Computed properties of PbTaNbO6 (P-1)

PbTaNbO6 was modelled from SnTaNbO6 (Cm; itself a constructed crystal) by replacing Sn by Pb, then rearranging the Nb and Ta atoms into a pattern of space group P-1.

Structure relaxed by HSE06 in the program VASP. Also run on that structure: TASK (VASP). Relaxed separately: r2SCAN (VASP) and the machine-learned potential SevenNet-l3i5.

Computing times, on virtual CPUs of a shared Intel Xeon server
Method | k-points | One run
HSE06 (VASP) | 3×2×2 | 13 min on 16 CPUs
r2SCAN (VASP) | 5×3×4 | 4.6 min on 8 CPUs
TASK (VASP) | 5×3×4 | 6.4 min on 4 CPUs
sX-LDA (VASP) | 3×2×2 | 16 min on 16 CPUs
SevenNet-l3i5 | n/a | 1.1 s on 1 CPU
One run is the wall time to compute the 18-atom cell from scratch, at fixed geometry with those k-points, plus any analysis of its bands, orbitals and charges, which differs between methods. Semilocal runs correct the energies, forces and stresses of HSE06 (VASP) for a coarse k-mesh, and a single run's time leaves them out.

Spin-orbit coupling is left out of the properties listed below, though the crystal holds Pb. TASK is a meta-GGA for band gaps, whose exchange depends strongly on the kinetic energy density, with LDA correlation. The HSE06 k-mesh is coarse, which can put its gap about 0.05 eV off.

The crystal is triclinic, P-1 (No. 2), with a = 5.368 Å, b = 7.441 Å, c = 7.652 Å, α = 68.8°, β = 70.1°, γ = 81.8°. Its sites are O 2i (0.183, 0.672, 0.171), 2i (0.316, 0.326, 0.330), 2i (0.267, 0.563, 0.568), 2i (0.768, 0.562, 0.069), 2i (0.446, 0.147, 0.768), 2i (0.944, 0.143, 0.266); Nb 2i (0.453, 0.615, 0.280); Ta 2i (0.043, 0.384, 0.220); Pb 1f (1/2, 0, 1/2), 1a (0, 0, 0). Ta has 6 O at 1.82 to 2.23 Å; Nb has 6 O at 1.80 to 2.23 Å; Pb has 6 O at 2.53 to 2.57 Å.

Property | Method and value
Band gap (eV) | HSE06 gives 3.97, r2SCAN gives 3.01, TASK gives 3.61
Formation energy (eV/atom) | HSE06 gives −2.552, r2SCAN gives −2.694, SevenNet-l3i5 gives −2.404
Volume per atom (Å³) | HSE06 gives 14.89, r2SCAN gives 14.89, SevenNet-l3i5 gives 15.38
Bulk modulus (GPa) | SevenNet-l3i5 gives 89
Harmonic-mean electron mass (m_e) | r2SCAN gives 1.064

In HSE06 the gap is indirect; the valence edge is mainly O p and Pb s.

At 0 K, SevenNet-l3i5 finds no imaginary vibration in a supercell of 36 atoms.